Relaxed structures from a DFT study of these cases:
- a C vacancy with 3 N in place of 3 Si beside it near the interface of SiO2 on the polar faces of 4H-SiC
- a C vacancy near the interface of SiO2 on the polar faces of 4H-SiC

They can include metastable forms and reference structures, such as a clean host or a free molecule. Learned potentials proposed many of the starting structures, and made any amorphous part.

A periodic cell (C90H8N3O63Si117, charge -2, net moment 1 μB), relaxed in r2SCAN:
281
Lattice="11.0972 0 0 -0.4268 11.089 0 -0.8096 0.6209 25.9901" pbc="T T T"
C 4.059 4.649 0.495
C 4.937 1.645 0.636
C 3.168 7.643 0.616
C 7.961 1.055 0.733
C 1.885 2.396 0.747
C 0.969 5.316 0.719
C 6.155 6.879 0.691
C 8.274 9.045 0.693
C 2.319 10.578 0.749
C 10.849 0.128 0.755
C 10.011 3.066 0.775
C 7.033 3.906 0.767
C 9.182 6.084 0.807
C 0.183 8.307 0.797
C 5.306 9.831 0.774
Si 3.626 2.91 1.228
Si 2.752 5.871 1.166
Si 6.599 2.19 1.346
Si 5.737 5.146 1.29
Si 4.876 8.103 1.332
Si 1.896 8.837 1.343
Si 7.033 10.336 1.278
Si 1.458 0.677 1.376
Si 0.603 3.592 1.377
Si 8.736 4.334 1.388
Si -0.226 6.602 1.433
Si 7.852 7.339 1.351
Si 9.982 9.517 1.379
Si 4.038 11.057 1.361
Si 9.632 1.38 1.497
C 3.622 2.915 3.147
C 2.751 5.867 3.11
C 1.469 0.682 3.249
C 6.6 2.167 3.224
C 0.616 3.623 3.246
C 5.73 5.132 3.182
C 7.876 7.338 3.228
C 4.879 8.092 3.211
C 1.909 8.826 3.227
C 7.035 10.329 3.192
C 4.041 11.052 3.233
C 9.604 1.403 3.328
C 8.737 4.373 3.254
C -0.22 6.591 3.281
C 10.001 9.539 3.257
Si 5.318 3.404 3.834
Si 2.337 4.149 3.803
Si 4.45 6.362 3.824
Si 6.592 8.589 3.849
Si 6.175 0.45 3.873
Si 3.187 1.19 3.851
Si 0.215 1.909 3.925
Si 8.301 2.648 3.898
Si 10.447 4.862 3.89
Si 7.441 5.613 3.856
Si 1.498 7.096 3.855
Si 9.582 7.823 3.896
Si 3.61 9.327 3.877
Si 0.621 10.043 3.89
Si 8.726 10.767 3.914
C 3.19 1.187 5.737
C 5.324 3.401 5.718
C 2.336 4.157 5.69
C 7.448 5.614 5.738
C 4.456 6.37 5.722
C 1.496 7.104 5.745
C 6.591 8.585 5.742
C 6.178 0.444 5.76
C 0.212 1.908 5.794
C 8.304 2.648 5.77
C 10.447 4.87 5.759
C 9.586 7.826 5.771
C 3.614 9.331 5.768
C 0.625 10.046 5.78
C 8.722 10.77 5.788
Si 3.608 2.924 6.327
Si 1.5 0.68 6.423
Si 9.586 1.41 6.41
Si 6.595 2.164 6.412
Si 0.644 3.648 6.375
Si 8.736 4.377 6.381
Si 5.732 5.13 6.355
Si 2.761 5.867 6.374
Si -0.213 6.599 6.381
Si 7.866 7.344 6.381
Si 4.889 8.093 6.401
Si 1.917 8.827 6.421
Si 10.01 9.55 6.423
Si 7.009 10.297 6.436
Si 4.049 11.057 6.411
C 3.597 2.932 8.163
C 0.649 3.648 8.241
C 8.747 4.373 8.243
C 5.728 5.132 8.222
C -0.203 6.604 8.247
C 7.863 7.344 8.247
C 1.517 0.673 8.314
C 9.592 1.404 8.26
C 6.594 2.167 8.297
C 2.757 5.866 8.259
C 4.888 8.097 8.295
C 1.928 8.833 8.312
C 10.013 9.553 8.297
C 6.998 10.298 8.317
C 4.064 11.082 8.301
Si 9.171 6.127 8.845
Si 4.86 1.749 8.926
Si 1.935 2.426 8.88
Si 10.053 3.11 8.858
Si 7.009 3.902 8.853
Si 4.029 4.617 8.854
Si 1.058 5.36 8.915
Si 6.16 6.842 8.912
Si 3.194 7.571 8.942
Si 0.208 8.325 8.922
Si 8.283 9.066 8.936
Si -0.637 11.286 8.938
Si 7.888 0.936 9.009
Si 5.282 9.84 8.997
Si 2.417 10.556 8.995
N 4.466 2.104 10.52
N 7.072 4.098 10.556
C 10.085 3.088 10.709
C 9.184 6.109 10.687
C 8.006 0.834 10.815
C 2.08 2.511 10.812
C 3.98 4.46 10.79
C 1.054 5.347 10.814
C 6.133 6.78 10.799
C 3.197 7.503 10.837
C 0.203 8.303 10.797
C 8.255 9.024 10.813
C -0.527 11.291 10.812
C 3.579 2.962 10.889
C 5.156 9.821 10.95
C 2.565 10.471 10.936
Si 8.724 4.336 11.089
Si 1.662 0.702 11.427
Si 5.78 4.973 11.372
Si -0.247 6.564 11.402
Si 7.87 7.267 11.397
Si 10.018 9.561 11.397
Si 9.598 1.405 11.46
Si 0.655 3.626 11.468
Si 2.765 5.772 11.478
Si 4.89 8.027 11.492
Si 1.926 8.761 11.452
Si 6.98 10.344 11.461
N 3.954 10.553 11.644
C 8.707 4.275 12.81
C 4.026 10.878 13.177
C 1.521 0.658 13.264
C 5.816 4.998 13.26
C -0.282 6.501 13.296
C 7.902 7.226 13.29
C 1.875 8.742 13.312
C 10.017 9.533 13.261
C 7.037 10.233 13.34
C 9.625 1.421 13.449
C 0.586 3.599 13.404
C 2.786 5.8 13.377
C 4.924 7.997 13.413
C 6.653 2.119 13.749
C 3.595 2.889 13.833
Si 10.199 4.749 13.823
Si 7.632 5.383 13.796
Si 9.599 7.782 13.84
Si 6.155 0.354 13.892
Si 3.224 1.121 13.929
Si 8.368 2.818 13.903
Si 4.555 6.238 13.908
Si 1.428 7.016 13.909
Si 0.623 10.013 13.868
Si 8.735 10.757 13.931
Si 0.271 1.847 13.98
Si 6.663 8.485 13.958
Si 3.561 9.164 14.022
Si 5.325 3.359 14.08
Si 2.282 4.116 14.107
C 8.767 4.395 15.13
H 1.26 7.107 15.354
O 3.048 0.69 15.546
O 9.542 7.916 15.478
O 0.593 10.146 15.525
O 5.456 11.302 15.527
O 0.539 1.636 15.648
O 4.761 6.165 15.554
O 6.987 8.516 15.603
O 8.726 10.489 15.574
O 5.686 3.713 15.698
O 1.84 4.539 15.693
O 3.33 8.863 15.654
Si 8.483 8.973 16.117
Si 1.58 0.448 16.177
H 8.772 4.458 16.215
Si 5.173 4.956 16.557
Si 6.145 0.639 17.048
H 10.418 1.722 17.044
Si 2.348 5.111 17.106
Si 3.076 8.197 17.11
O 7.41 1.644 17.215
O 2.401 6.726 17.166
O 3.838 4.541 17.386
O 4.853 1.403 17.693
O 6.183 5.408 17.743
O 8.735 8.913 17.697
O 4.529 8.1 17.816
O 1.23 11.473 17.799
O 9.99 1.536 17.894
O 6.024 10.347 17.862
O 2.115 9.086 18.076
Si 8.54 2.085 18.284
O 1.486 4.551 18.371
O 8.591 3.712 18.455
Si 5.554 9.011 18.643
O 8.898 6.414 18.665
Si 8.376 7.932 18.918
Si 1.484 10.31 18.914
Si 4.564 2.171 19.087
O 6.772 8.046 19.093
O 3.008 2.562 19.282
Si 5.841 5.019 19.302
O 5.499 3.441 19.351
Si 8.646 5.003 19.433
O 0.065 9.997 19.625
O 8.134 1.395 19.705
Si 1.89 3.652 19.657
H 4.781 5.838 19.887
O 4.827 9.502 19.995
O 4.993 1.122 20.24
O 0.551 2.915 20.209
O 7.209 5.177 20.166
O 9.088 8.499 20.248
O 2.492 10.666 20.163
O 9.79 4.778 20.551
Si 4.049 10.743 20.646
Si 10.089 9.648 20.773
O 2.425 4.592 20.905
Si 8.64 1.117 21.205
Si -0.531 3.54 21.25
O 9.208 10.921 21.253
O 9.505 2.411 21.683
O 1.046 6.669 21.749
O -0.224 9.016 22.051
O 7.329 0.906 22.16
Si 1.621 5.207 22.174
O 4.492 10.672 22.21
O 0.357 4.196 22.469
Si 0.2 7.631 22.741
Si 5.608 11.52 23.038
O 9.964 6.802 23.193
O 2.493 5.467 23.518
O 5.219 1.576 23.808
O 1.153 7.92 24.026
O 8.821 4.476 24.096
O 4.139 3.714 24.226
O 9.763 2.054 24.309
O 5.055 6.016 24.293
O 3.935 8.213 24.261
O 6.674 8.261 24.275
O 2.371 10.133 24.322
O 8.705 10.397 24.326
O 6.157 10.663 24.282
O -0.003 11.266 24.326
O 2.627 1.602 24.358
Si 9.585 5.89 24.467
Si 3.668 5.181 24.605
Si 4.087 2.215 24.744
Si 5.313 7.533 24.817
Si 2.437 8.58 24.76
Si 7.311 9.69 24.831
Si 1.497 11.342 24.901
Si 9.629 11.648 24.884
Si 8.793 3.138 25.044
O 7.444 2.151 25.319
O -0.097 5.681 25.277
O 8.547 6.783 25.346
H 0.992 3.026 25.642
H 6.254 4.513 25.663
H -0.646 8.884 25.692
H 4.47 10.464 25.672

A periodic cell (C90H8N3O63Si117, charge +4, net moment 1 μB), relaxed in r2SCAN:
281
Lattice="11.0972 0 0 -0.4268 11.089 0 -0.8096 0.6209 25.9901" pbc="T T T"
C 4.043 4.644 0.511
C 3.152 7.638 0.634
C 7.941 1.053 0.742
C 4.915 1.64 0.651
C 0.954 5.315 0.736
C 6.139 6.875 0.713
C 8.258 9.039 0.712
C 10.831 0.124 0.77
C 1.865 2.393 0.769
C 9.991 3.062 0.796
C 7.012 3.902 0.793
C 9.167 6.081 0.825
C 0.164 8.301 0.82
C 5.285 9.825 0.795
C 2.297 10.572 0.766
Si 3.609 2.908 1.215
Si 2.738 5.866 1.158
Si 6.574 2.184 1.34
Si 5.717 5.144 1.287
Si 4.858 8.093 1.329
Si 1.877 8.83 1.338
Si 7.016 10.332 1.26
Si 1.437 0.67 1.372
Si 0.582 3.591 1.376
Si 8.719 4.33 1.386
Si -0.243 6.597 1.439
Si 7.833 7.333 1.351
Si 9.962 9.513 1.374
Si 4.012 11.052 1.352
Si 9.615 1.375 1.49
C 2.733 5.856 3.146
C 3.597 2.908 3.174
C 5.707 5.125 3.213
C 4.858 8.081 3.239
C 7.012 10.321 3.206
C 1.444 0.678 3.274
C 9.579 1.397 3.345
C 6.572 2.16 3.251
C 0.595 3.62 3.278
C 8.712 4.37 3.28
C -0.242 6.581 3.31
C 7.853 7.329 3.257
C 1.882 8.815 3.252
C 9.977 9.533 3.278
C 4.011 11.043 3.255
Si 6.149 0.434 3.845
Si 3.158 1.187 3.835
Si 5.289 3.402 3.821
Si 2.316 4.139 3.803
Si 4.43 6.351 3.828
Si 6.571 8.584 3.838
Si 0.186 1.905 3.917
Si 8.279 2.644 3.877
Si 10.421 4.854 3.893
Si 7.414 5.605 3.858
Si 1.477 7.08 3.852
Si 9.56 7.815 3.889
Si 3.583 9.312 3.856
Si 0.595 10.037 3.88
Si 8.7 10.761 3.898
C 2.314 4.14 5.749
C 6.138 0.423 5.773
C 3.155 1.181 5.775
C 0.172 1.907 5.818
C 8.277 2.644 5.786
C 5.291 3.394 5.755
C 10.414 4.856 5.797
C 7.414 5.604 5.786
C 4.439 6.353 5.777
C 1.472 7.078 5.777
C 9.56 7.817 5.791
C 6.567 8.581 5.768
C 3.58 9.303 5.785
C 0.597 10.043 5.803
C 8.692 10.766 5.806
Si 6.57 2.149 6.32
Si 3.584 2.911 6.316
Si 4.001 11.022 6.343
Si 1.449 0.684 6.407
Si 9.549 1.403 6.392
Si 0.611 3.637 6.38
Si 8.7 4.37 6.387
Si 5.709 5.114 6.38
Si 2.744 5.853 6.386
Si -0.245 6.587 6.373
Si 7.842 7.341 6.371
Si 4.871 8.084 6.388
Si 1.876 8.803 6.394
Si 9.981 9.541 6.402
Si 6.988 10.291 6.412
C 1.451 0.702 8.341
C 9.535 1.41 8.288
C 6.555 2.126 8.268
C 3.595 2.898 8.3
C 0.632 3.642 8.284
C 8.696 4.354 8.3
C 5.703 5.091 8.346
C 2.745 5.837 8.334
C -0.244 6.588 8.267
C 7.832 7.345 8.268
C 4.869 8.091 8.326
C 1.879 8.799 8.308
C 9.978 9.552 8.305
C 6.971 10.31 8.356
C 3.97 11.014 8.354
Si 4.857 1.645 8.605
Si 9.131 6.126 8.841
Si 1.906 2.437 8.934
Si 10.028 3.114 8.862
Si 6.98 3.814 8.899
Si 3.995 4.591 8.915
Si 1.017 5.364 8.915
Si 6.145 6.839 8.909
Si 3.171 7.577 8.927
Si 0.157 8.307 8.909
Si 8.263 9.064 8.917
Si 2.248 10.517 8.947
Si 10.389 11.285 8.914
Si 7.839 0.952 8.963
Si 5.268 9.819 8.973
C 10.084 3.107 10.732
C 9.128 6.135 10.697
N 2.099 10.463 10.716
C 6.979 3.63 10.808
C 1.038 5.361 10.835
C 6.124 6.755 10.804
C 3.186 7.57 10.84
C 0.155 8.3 10.808
C 8.236 9.095 10.82
C -0.691 11.323 10.804
C 7.788 1.113 10.933
C 2.113 2.508 10.886
N 3.894 4.436 10.926
C 5.199 9.846 10.981
Si 8.752 4.36 11.132
Si 1.491 0.67 11.367
Si 5.782 4.99 11.421
Si -0.291 6.581 11.425
Si 7.853 7.306 11.427
Si 1.853 8.826 11.401
Si 9.996 9.573 11.418
Si 9.592 1.47 11.503
N 6.864 2.234 11.523
Si 0.597 3.671 11.494
Si 2.694 5.879 11.495
Si 4.886 8.002 11.539
Si 7.026 10.375 11.511
C 3.261 3.181 11.604
C 4.425 10.697 11.808
C 8.759 4.368 12.848
C 3.577 2.94 13.042
C 6.685 2.21 13.071
C 1.487 0.663 13.184
C 5.814 5.094 13.237
C 4.095 10.933 13.155
C -0.281 6.551 13.323
C 7.899 7.284 13.311
C 1.897 8.825 13.263
C 10.027 9.576 13.278
C 0.566 3.641 13.405
C 2.792 5.875 13.36
C 4.941 8.038 13.445
C 7.057 10.294 13.36
C 9.612 1.475 13.463
Si 3.18 1.15 13.725
Si 5.346 3.404 13.744
Si 7.644 5.454 13.824
Si 6.266 0.497 13.862
Si 8.386 2.908 13.895
Si 10.191 4.822 13.897
Si 1.415 7.112 13.911
Si 9.601 7.837 13.88
Si 0.634 10.056 13.876
Si 0.269 1.881 13.999
Si 2.189 4.26 14.041
Si 4.569 6.285 13.953
Si 6.687 8.538 14.022
Si 8.769 10.799 13.975
Si 3.565 9.157 14.055
C 8.695 4.419 15.18
O 6.036 0.659 15.436
O 3.085 1.044 15.362
O 5.37 3.481 15.38
H 1.3 7.189 15.359
O 4.835 6.066 15.54
O 9.562 7.972 15.496
O 0.758 10.255 15.494
O 0.585 1.699 15.618
O 2.002 4.456 15.639
O 7.028 8.595 15.629
O 3.327 8.925 15.645
O 8.769 10.55 15.587
Si 1.694 0.576 16.164
Si 8.532 9.044 16.183
H 8.657 4.449 16.265
Si 5.187 4.737 16.436
O 2.51 6.695 17.042
Si 6.219 0.811 17.072
Si 2.429 5.085 17.118
Si 3.091 8.213 17.138
H -0.571 1.86 17.207
O 7.48 1.798 17.255
O 3.886 4.429 17.327
O 6.332 5.05 17.507
O 4.891 1.509 17.688
O 8.858 9.008 17.722
O 6.041 10.409 17.664
O 1.418 11.505 17.746
O 4.563 8.177 17.759
O 10.027 1.469 17.93
O 2.052 9.05 18.031
O 1.523 4.555 18.326
Si 8.633 2.144 18.363
O 8.802 3.767 18.451
O 9.009 6.49 18.637
Si 5.632 9.091 18.554
Si 8.459 7.993 18.927
O 6.843 8.09 18.915
Si 1.521 10.317 18.914
Si 4.558 2.21 19.136
Si 5.93 4.994 19.143
O 2.994 2.583 19.28
O 5.484 3.478 19.418
Si 8.76 5.078 19.422
H 4.891 5.964 19.474
O 0.085 10.092 19.6
O 8.146 1.453 19.74
Si 1.887 3.682 19.681
O 4.973 9.593 19.915
O 7.262 5.237 20.014
O 2.573 10.607 20.116
O 5.001 1.143 20.244
O 0.523 2.981 20.19
O 9.101 8.585 20.263
O 9.821 4.872 20.608
Si 4.117 10.743 20.64
Si -0.971 9.725 20.79
O 2.43 4.651 20.881
Si 8.657 1.171 21.254
Si -0.523 3.601 21.288
O 9.255 11 21.27
O 9.497 2.487 21.707
O 1.05 6.706 21.754
O -0.184 9.058 22.038
O 7.346 0.926 22.194
Si 1.639 5.253 22.177
O 4.545 10.641 22.194
O 0.396 4.222 22.49
Si 0.198 7.664 22.744
Si 5.622 11.517 23.055
O 9.963 6.836 23.209
O 2.518 5.507 23.516
O 5.191 1.552 23.811
O 1.134 7.938 24.048
O 8.816 4.493 24.117
O 4.131 3.711 24.244
O 9.738 2.05 24.323
O 5.072 6.002 24.329
O 3.928 8.202 24.282
O 6.673 8.252 24.296
O 2.387 10.142 24.349
O 8.702 10.381 24.346
O 6.153 10.667 24.315
O -0.017 11.254 24.341
O 2.596 1.614 24.383
Si 9.583 5.911 24.471
Si 3.673 5.184 24.6
Si 4.067 2.207 24.736
Si 5.31 7.527 24.821
Si 2.43 8.581 24.759
Si 7.306 9.679 24.834
Si 1.483 11.339 24.9
Si 9.614 11.642 24.881
Si 8.774 3.145 25.042
O 7.417 2.163 25.339
O -0.106 5.676 25.3
O 8.554 6.8 25.374
H 0.97 3.024 25.662
H 6.231 4.512 25.687
H -0.666 8.871 25.714
H 4.443 10.453 25.691

A periodic cell (C90H8N3O63Si117, charge +3), relaxed in r2SCAN:
281
Lattice="11.0972 0 0 -0.4268 11.089 0 -0.8096 0.6209 25.9901" pbc="T T T"
C 4.041 4.641 0.516
C 3.15 7.635 0.639
C 7.94 1.051 0.749
C 4.915 1.637 0.656
C 0.952 5.312 0.742
C 6.137 6.871 0.718
C 8.255 9.037 0.716
C 10.83 0.122 0.776
C 1.864 2.39 0.774
C 9.99 3.06 0.801
C 7.01 3.899 0.798
C 9.165 6.078 0.829
C 0.162 8.299 0.823
C 5.284 9.822 0.8
C 2.296 10.569 0.772
Si 3.608 2.904 1.227
Si 2.736 5.862 1.17
Si 5.715 5.14 1.298
Si 4.856 8.09 1.339
Si 1.876 8.827 1.347
Si 7.014 10.33 1.271
Si 1.436 0.668 1.382
Si 6.573 2.182 1.352
Si 0.582 3.588 1.386
Si 8.717 4.327 1.395
Si -0.245 6.594 1.446
Si 7.832 7.331 1.358
Si 9.96 9.51 1.382
Si 4.012 11.05 1.363
Si 9.613 1.373 1.499
C 3.597 2.904 3.18
C 5.705 5.12 3.218
C 2.732 5.851 3.15
C 4.856 8.078 3.243
C 7.009 10.319 3.211
C 1.443 0.676 3.279
C 9.576 1.395 3.349
C 6.57 2.157 3.257
C 0.594 3.617 3.282
C 8.71 4.366 3.284
C -0.243 6.579 3.313
C 7.851 7.326 3.259
C 1.881 8.812 3.255
C 9.975 9.53 3.28
C 4.01 11.041 3.26
Si 5.287 3.397 3.838
Si 2.317 4.134 3.817
Si 4.429 6.348 3.838
Si 6.569 8.581 3.847
Si 6.146 0.432 3.861
Si 3.158 1.184 3.851
Si 0.184 1.903 3.926
Si 8.275 2.641 3.891
Si 10.419 4.851 3.9
Si 7.412 5.602 3.867
Si 1.476 7.077 3.86
Si 9.558 7.812 3.896
Si 3.582 9.311 3.868
Si 0.594 10.034 3.887
Si 8.699 10.759 3.907
C 6.136 0.421 5.781
C 3.155 1.177 5.783
C 0.17 1.904 5.82
C 8.269 2.64 5.793
C 5.289 3.389 5.766
C 2.317 4.133 5.756
C 10.413 4.853 5.798
C 7.412 5.601 5.787
C 4.438 6.349 5.778
C 1.472 7.074 5.778
C 9.559 7.814 5.792
C 6.566 8.579 5.77
C 3.58 9.304 5.788
C 0.596 10.039 5.804
C 8.691 10.764 5.808
Si 1.45 0.681 6.415
Si 9.546 1.402 6.4
Si 6.561 2.143 6.354
Si 3.587 2.9 6.351
Si 0.611 3.634 6.388
Si 8.697 4.366 6.394
Si 5.707 5.109 6.391
Si 2.744 5.847 6.394
Si -0.245 6.583 6.378
Si 7.84 7.338 6.376
Si 4.868 8.081 6.393
Si 1.877 8.801 6.398
Si 9.98 9.539 6.407
Si 6.985 10.291 6.421
Si 4.001 11.024 6.375
C 1.45 0.698 8.337
C 9.533 1.408 8.289
C 6.546 2.121 8.282
C 3.594 2.89 8.314
C 0.629 3.64 8.284
C 8.694 4.354 8.298
C 5.702 5.088 8.345
C 2.745 5.834 8.333
C -0.245 6.587 8.266
C 7.831 7.344 8.267
C 4.868 8.086 8.321
C 1.878 8.795 8.306
C 9.977 9.55 8.304
C 3.971 11.011 8.348
C 6.971 10.309 8.355
Si 4.849 1.636 8.755
Si 9.13 6.123 8.844
Si 1.902 2.434 8.944
Si 10.024 3.115 8.866
Si 6.978 3.808 8.908
Si 3.994 4.586 8.929
Si 1.018 5.361 8.919
Si 6.143 6.836 8.909
Si 3.171 7.574 8.927
Si 0.157 8.306 8.91
Si 8.261 9.065 8.919
Si 2.252 10.515 8.946
Si 10.39 11.285 8.916
Si 7.836 0.955 8.973
Si 5.264 9.816 8.974
C 10.077 3.113 10.73
C 9.131 6.138 10.697
N 2.093 10.46 10.709
C 6.99 3.643 10.807
C 1.04 5.361 10.833
C 6.124 6.763 10.801
C 3.185 7.572 10.835
C 0.155 8.301 10.805
C 8.236 9.099 10.819
C -0.686 11.324 10.802
C 7.8 1.116 10.935
C 2.079 2.514 10.889
N 3.91 4.46 10.909
C 5.192 9.86 10.97
Si 8.748 4.362 11.132
Si 1.495 0.678 11.362
Si 5.779 4.992 11.411
Si -0.286 6.58 11.421
Si 7.853 7.31 11.422
Si 1.856 8.827 11.394
Si 9.996 9.577 11.413
Si 9.594 1.472 11.497
N 6.883 2.243 11.525
Si 0.602 3.66 11.484
Si 2.707 5.868 11.483
Si 4.885 8.018 11.528
Si 7.017 10.383 11.501
C 3.29 3.145 11.587
C 4.41 10.774 11.747
C 8.767 4.373 12.849
C 6.703 2.22 13.078
C 3.574 2.945 13.055
C 4.107 10.958 13.12
C 1.494 0.666 13.183
C 5.816 5.095 13.23
C -0.275 6.554 13.319
C 7.901 7.288 13.307
C 1.901 8.827 13.255
C 10.029 9.578 13.274
C 0.568 3.643 13.402
C 2.797 5.87 13.35
C 4.943 8.046 13.437
C 7.057 10.3 13.353
C 9.619 1.477 13.458
Si 3.191 1.159 13.721
Si 5.35 3.398 13.733
Si 6.262 0.508 13.842
Si 7.649 5.456 13.818
Si 8.39 2.91 13.893
Si 10.201 4.823 13.892
Si 4.569 6.287 13.938
Si 1.425 7.107 13.897
Si 9.605 7.838 13.871
Si 0.639 10.059 13.867
Si 0.273 1.884 13.989
Si 2.213 4.233 14.019
Si 6.688 8.545 14.01
Si 3.571 9.174 14.034
Si 8.769 10.805 13.964
C 8.706 4.429 15.178
H 1.311 7.19 15.345
O 6.031 0.656 15.425
O 3.087 1.038 15.363
O 5.378 3.485 15.376
O 4.837 6.073 15.531
O 9.565 7.975 15.489
O 0.759 10.25 15.49
O 0.58 1.693 15.616
O 2.016 4.454 15.625
O 7.029 8.6 15.622
O 3.334 8.936 15.632
O 8.77 10.555 15.58
Si 1.694 0.573 16.152
Si 8.534 9.047 16.167
H 8.67 4.467 16.263
Si 5.192 4.743 16.42
O 2.517 6.698 17.034
Si 6.216 0.814 17.051
H 10.487 1.789 17.144
Si 2.437 5.085 17.094
Si 3.095 8.217 17.116
O 7.475 1.801 17.251
O 3.896 4.438 17.324
O 6.335 5.056 17.499
O 4.89 1.509 17.68
O 8.858 9.01 17.711
O 6.042 10.415 17.658
O 1.415 11.503 17.739
O 4.563 8.183 17.752
O 10.024 1.465 17.924
O 2.057 9.047 18.023
O 1.533 4.564 18.313
Si 8.631 2.142 18.353
O 8.8 3.764 18.453
Si 5.633 9.096 18.541
O 9.009 6.49 18.633
Si 8.459 7.995 18.913
O 6.843 8.094 18.909
Si 1.525 10.315 18.9
Si 4.559 2.214 19.124
Si 5.927 4.998 19.128
O 2.995 2.587 19.274
O 5.484 3.481 19.412
Si 8.755 5.078 19.416
H 4.89 5.966 19.467
O 0.093 10.087 19.599
O 8.15 1.455 19.736
Si 1.889 3.691 19.665
O 4.98 9.599 19.908
O 7.257 5.241 20.006
O 2.578 10.607 20.106
O 5 1.15 20.237
O 0.523 2.993 20.178
O 9.102 8.585 20.252
O 9.813 4.874 20.608
Si 4.121 10.748 20.629
Si -0.969 9.721 20.782
O 2.431 4.654 20.875
Si 8.661 1.169 21.249
Si -0.522 3.604 21.278
O 9.257 10.996 21.265
O 9.505 2.483 21.703
O 1.05 6.704 21.756
O -0.189 9.051 22.036
O 7.349 0.928 22.191
Si 1.642 5.25 22.174
O 4.547 10.647 22.185
O 0.398 4.22 22.483
Si 0.197 7.66 22.746
Si 5.623 11.518 23.051
O 9.963 6.831 23.213
O 2.519 5.5 23.515
O 5.19 1.55 23.812
O 1.134 7.936 24.048
O 8.818 4.489 24.12
O 4.13 3.707 24.248
O 9.736 2.046 24.327
O 5.068 6.001 24.332
O 3.926 8.199 24.286
O 6.668 8.25 24.302
O 6.153 10.664 24.309
O -0.018 11.254 24.346
O 2.598 1.609 24.387
O 2.383 10.139 24.354
O 8.701 10.379 24.35
Si 9.583 5.907 24.477
Si 3.67 5.18 24.607
Si 4.069 2.204 24.744
Si 5.307 7.524 24.83
Si 2.428 8.578 24.767
Si 7.303 9.679 24.841
Si 1.482 11.337 24.909
Si 9.613 11.64 24.89
Si 8.773 3.142 25.05
O 7.416 2.162 25.344
O -0.105 5.676 25.304
O 8.55 6.794 25.376
H 0.971 3.021 25.668
H 6.229 4.508 25.693
H -0.667 8.869 25.717
H 4.443 10.451 25.695
